Relaxed crystal structures

W4Co3 (P6/mmm), relaxed in r2SCAN:
{"group": "P6/mmm", "cell": {"a": 4.741, "c": 4.817}, "sites": [["Co", "3f", 0.5, 0, 0], ["W", "2d", "1/3", "2/3", 0.5], ["W", "2e", 0, 0, 0.2525]]}

Ta4Co3 (P6/mmm), relaxed in r2SCAN:
{"group": "P6/mmm", "cell": {"a": 4.843, "c": 5.028}, "sites": [["Co", "3f", 0.5, 0, 0], ["Ta", "2d", "1/3", "2/3", 0.5], ["Ta", "2e", 0, 0, 0.2494]]}

Ta7Co3 (P6/mmm), relaxed in r2SCAN:
{"group": "P6/mmm", "cell": {"a": 4.877, "c": 7.611}, "sites": [["Co", "3f", 0.5, 0, 0], ["Ta", "4h", "1/3", "2/3", 0.3043], ["Ta", "2e", 0, 0, 0.1653], ["Ta", "1b", 0, 0, 0.5]]}

Ta2W2Co3 (P6/mmm), relaxed in r2SCAN:
{"group": "P6/mmm", "cell": {"a": 4.806, "c": 4.831}, "sites": [["Co", "3f", 0.5, 0, 0], ["Ta", "2d", "1/3", "2/3", 0.5], ["W", "2e", 0, 0, 0.2532]]}

Ta3VCo3 (P6/mmm), relaxed in r2SCAN:
{"group": "P6/mmm", "cell": {"a": 4.833, "c": 9.429}, "sites": [["Co", "3f", 0.5, 0, 0], ["Co", "3g", 0.5, 0, 0.5], ["Ta", "4h", "1/3", "2/3", 0.2463], ["V", "2e", 0, 0, 0.1149], ["Ta", "2e", 0, 0, 0.3674]]}

Ta2Re2Co3 (P6/mmm), relaxed in r2SCAN:
{"group": "P6/mmm", "cell": {"a": 4.776, "c": 4.878}, "sites": [["Co", "3f", 0.5, 0, 0], ["Ta", "2d", "1/3", "2/3", 0.5], ["Re", "2e", 0, 0, 0.2538]]}

Nb2W2Co3 (P6/mmm), relaxed in r2SCAN:
{"group": "P6/mmm", "cell": {"a": 4.804, "c": 4.96}, "sites": [["Co", "3f", 0.5, 0, 0], ["Nb", "2d", "1/3", "2/3", 0.5], ["W", "2e", 0, 0, 0.2533]]}

TaNbW2Co3 (P6/mmm), relaxed in r2SCAN:
{"group": "P6/mmm", "cell": {"a": 4.806, "c": 9.679}, "sites": [["Co", "6i", 0.5, 0, 0.2483], ["Ta", "2c", "1/3", "2/3", 0], ["Nb", "2d", "1/3", "2/3", 0.5], ["W", "2e", 0, 0, 0.1235], ["W", "2e", 0, 0, 0.3762]]}
